Relaxed structures from a DFT study of gaseous Sn(OAc)2; name: bis(acetato)tin

They can include metastable forms and fragments. An ion may have rearranged or come apart. Learned potentials proposed many of the starting structures.

The neutral form of Sn(OAc)2 (4 C, 6 H, 4 O and 1 Sn atoms, singlet), relaxed in ωB97X-D3(BJ):
15
pbc="F F F"
Sn -1.073 -1.33 -1.308
O -1.645 -1.339 0.949
C -0.431 -1.532 1.214
C 0.064 -1.665 2.627
O 0.414 -1.594 0.247
H 0.562 -0.723 2.905
H -0.772 -1.846 3.313
H 0.809 -2.469 2.691
O -1.042 0.818 -1.01
C 0.006 1.009 -1.73
C 0.533 2.406 -1.898
O 0.572 0.017 -2.255
H -0.297 3.112 -2.029
H 1.066 2.681 -0.974
H 1.232 2.456 -2.742

The cation of Sn(OAc)2 (4 C, 6 H, 4 O and 1 Sn atoms, charge +1, doublet), relaxed in ωB97X-D3(BJ):
15
pbc="F F F"
Sn -0.909 0.398 1.343
O 0.295 1.656 0.195
C -0.681 1.949 -0.596
C -0.488 2.833 -1.776
O -1.807 1.408 -0.325
H -1.444 3.268 -2.089
H 0.258 3.606 -1.547
H -0.095 2.208 -2.595
O 0.655 -0.904 2.026
C 0.294 -1.78 1.168
C 1.019 -3.066 0.991
O -0.72 -1.47 0.434
H 1.745 -2.924 0.173
H 0.316 -3.855 0.693
H 1.564 -3.327 1.906

The anion of Sn(OAc)2 (4 C, 6 H, 4 O and 1 Sn atoms, charge -1, doublet), relaxed in ωB97X-D3(BJ):
15
pbc="F F F"
Sn 1.422 -0.926 -0.686
O 0.163 -0.9 1.095
C 0.461 -1.814 1.957
C -0.418 -1.805 3.205
O 1.365 -2.645 1.826
H -0.363 -0.817 3.688
H -1.468 -1.969 2.914
H -0.1 -2.586 3.909
O 0.119 0.742 -1.214
C 0.382 1.268 -2.363
C -0.536 2.427 -2.743
O 1.284 0.9 -3.122
H -1.578 2.072 -2.777
H -0.482 3.209 -1.969
H -0.252 2.845 -3.719
